Relaxed structures: Pnma Co2Si(001) on Fm-3m PbSe(110)

3 cells of Co2Si(001) on 2 of PbSe(110), with [1-10] along [001]; the film is strained by +4.6% and −3.0% in the plane and +0.1% along its normal. The learned potential PET-MAD placed the film on the substrate, for up to three pairs of terminations. DFT then relaxed up to 6 Å on each side of the interface, with the rest of the substrate held and the rest of the film rigid, and the same atoms of each slab alone.

The interface (48 Co, 22 Pb, 22 Se and 24 Si atoms), relaxed in r2SCAN+rVV10:
116
Lattice="0 6.145 0 -8.6904 0 0 0 0 50.4" pbc="T T F"
Pb -8.689 0.197 7.026
Pb -4.343 0.197 7.026
Se -4.348 2.986 6.988
Se -0.003 2.986 6.988
Pb -6.521 3.083 8.932
Pb -2.175 3.083 8.932
Se -6.516 6.138 8.956
Se -2.171 6.138 8.956
Pb -8.689 0.026 11.339
Pb -4.344 0.026 11.339
Se -8.688 3.039 11.34
Se -4.343 3.039 11.34
Se -6.518 0 13.422
Se -2.173 0 13.422
Pb -6.518 3.072 13.422
Pb -2.173 3.072 13.422
Pb -4.345 0 15.594
Pb 0 0 15.594
Se -4.345 3.072 15.594
Se 0 3.072 15.594
Se -6.518 0 17.767
Se -2.173 0 17.767
Pb -6.518 3.072 17.767
Pb -2.173 3.072 17.767
Pb -4.345 0 19.94
Pb 0 0 19.94
Se -4.345 3.072 19.94
Se 0 3.072 19.94
Se -6.518 0 22.112
Se -2.173 0 22.112
Pb -6.518 3.072 22.112
Pb -2.173 3.072 22.112
Se -4.366 3.064 24.349
Se -0.025 3.089 24.424
Pb -4.24 6.096 24.374
Pb -0.036 6.122 24.4
Se -6.473 0.073 26.236
Pb -6.456 2.96 26.371
Pb -2.258 3.01 26.471
Se -2.158 6.07 26.607
Pb -8.2 5.369 28.62
Pb -4.267 4.491 28.863
Se -6.448 1.449 29.399
Se -1.021 2.806 29.373
Co -8.543 1.298 30.52
Co -5.659 5.762 30.547
Co -2.703 3.528 30.643
Si -3.986 1.722 30.983
Si -6.821 3.937 31.03
Si -1.238 5.748 30.997
Co -0.357 3.664 31.5
Co -3.376 5.766 31.625
Co -6.264 1.759 31.651
Co -1.885 1.603 32.097
Co -4.787 3.74 32.063
Co -7.723 5.757 32.14
Si -8.411 1.677 32.831
Si -5.535 5.78 32.843
Si -2.624 3.677 32.887
Co -4.178 1.522 33.197
Co -7.086 3.552 33.211
Co -1.311 5.56 33.209
Co -6.602 1.169 34.07
Co -0.801 3.197 34.065
Co -3.715 5.265 34.062
Si -2.362 0.996 34.37
Si -5.263 3.061 34.371
Si -8.177 5.086 34.39
Co -0.2 0.988 35.122
Co -3.099 3.042 35.132
Co -5.999 5.096 35.123
Co -4.546 0.994 35.608
Co -7.444 3.038 35.615
Co -1.654 5.087 35.615
Si -6.72 0.991 36.347
Si -0.927 3.039 36.347
Si -3.824 5.088 36.347
Co -2.262 1.156 36.654
Co -5.159 3.204 36.654
Co -8.056 5.252 36.654
Co -8.53 1.502 37.556
Co -2.737 3.55 37.556
Co -5.633 5.599 37.556
Si -4.07 1.668 37.865
Si -6.967 3.716 37.865
Si -1.173 5.764 37.865
Co -6.234 1.679 38.597
Co -0.44 3.727 38.597
Co -3.337 5.776 38.597
Co -1.887 1.683 39.059
Co -4.784 3.732 39.059
Co -7.681 5.78 39.059
Si -8.43 1.65 39.837
Si -2.636 3.698 39.837
Si -5.533 5.746 39.837
Co -4.199 1.491 40.141
Co -7.095 3.539 40.141
Co -1.302 5.587 40.141
Co -6.606 1.157 40.99
Co -0.813 3.206 40.99
Co -3.71 5.254 40.99
Si -2.336 1.052 41.262
Si -5.232 3.1 41.262
Si -8.129 5.149 41.262
Co -0.19 1.017 42.146
Co -3.086 3.065 42.146
Co -5.983 5.114 42.146
Co -4.554 0.988 42.521
Co -7.451 3.037 42.521
Co -1.657 5.085 42.521
Si -6.767 0.932 43.271
Si -0.974 2.981 43.271
Si -3.87 5.029 43.271
Co -2.343 1.042 43.451
Co -5.24 3.09 43.451
Co -8.137 5.138 43.451

The strained slab of Pnma Co2Si(001) alone (48 Co and 24 Si atoms), relaxed in r2SCAN+rVV10:
72
Lattice="0 6.145 0 -8.6904 0 0 0 0 25.92" pbc="T T F"
Co -8.51 1.544 6.565
Co -2.715 3.593 6.565
Co -5.613 5.642 6.565
Si -4.092 1.647 6.75
Si -6.989 3.696 6.75
Si -1.196 5.743 6.749
Co -6.273 1.635 7.546
Co -0.479 3.683 7.546
Co -3.376 5.732 7.546
Co -1.956 1.595 7.853
Co -4.853 3.644 7.853
Co -7.751 5.692 7.853
Si -8.476 1.592 8.763
Si -2.683 3.64 8.763
Si -5.58 5.688 8.763
Co -4.209 1.484 9.048
Co -7.105 3.533 9.048
Co -1.312 5.58 9.047
Co -6.606 1.163 9.93
Co -0.813 3.211 9.93
Co -3.71 5.259 9.93
Si -2.373 1.006 10.208
Si -5.27 3.054 10.208
Si -8.167 5.103 10.208
Co -0.216 0.982 10.99
Co -3.113 3.03 10.99
Co -6.01 5.079 10.991
Co -4.558 0.988 11.462
Co -7.455 3.036 11.462
Co -1.661 5.085 11.462
Si -6.735 0.981 12.203
Si -0.941 3.029 12.203
Si -3.838 5.077 12.203
Co -2.277 1.145 12.51
Co -5.173 3.194 12.51
Co -8.07 5.242 12.51
Co -8.544 1.492 13.411
Co -2.751 3.54 13.411
Co -5.648 5.588 13.411
Si -4.084 1.657 13.72
Si -6.981 3.706 13.72
Si -1.188 5.754 13.72
Co -6.248 1.669 14.453
Co -0.455 3.717 14.453
Co -3.351 5.766 14.453
Co -1.902 1.673 14.914
Co -4.798 3.721 14.914
Co -7.695 5.77 14.914
Si -8.444 1.639 15.692
Si -2.65 3.688 15.692
Si -5.547 5.736 15.692
Co -4.213 1.48 15.997
Co -7.109 3.529 15.997
Co -1.316 5.577 15.997
Co -6.621 1.147 16.846
Co -0.827 3.196 16.846
Co -3.724 5.244 16.846
Si -2.35 1.042 17.117
Si -5.247 3.09 17.117
Si -8.143 5.138 17.117
Co -0.204 1.007 18.001
Co -3.101 3.055 18.001
Co -5.997 5.103 18.001
Co -4.568 0.978 18.376
Co -7.465 3.026 18.376
Co -1.671 5.075 18.376
Si -6.781 0.922 19.126
Si -0.988 2.97 19.126
Si -3.885 5.019 19.126
Co -2.357 1.032 19.306
Co -5.254 3.08 19.306
Co -8.151 5.128 19.306
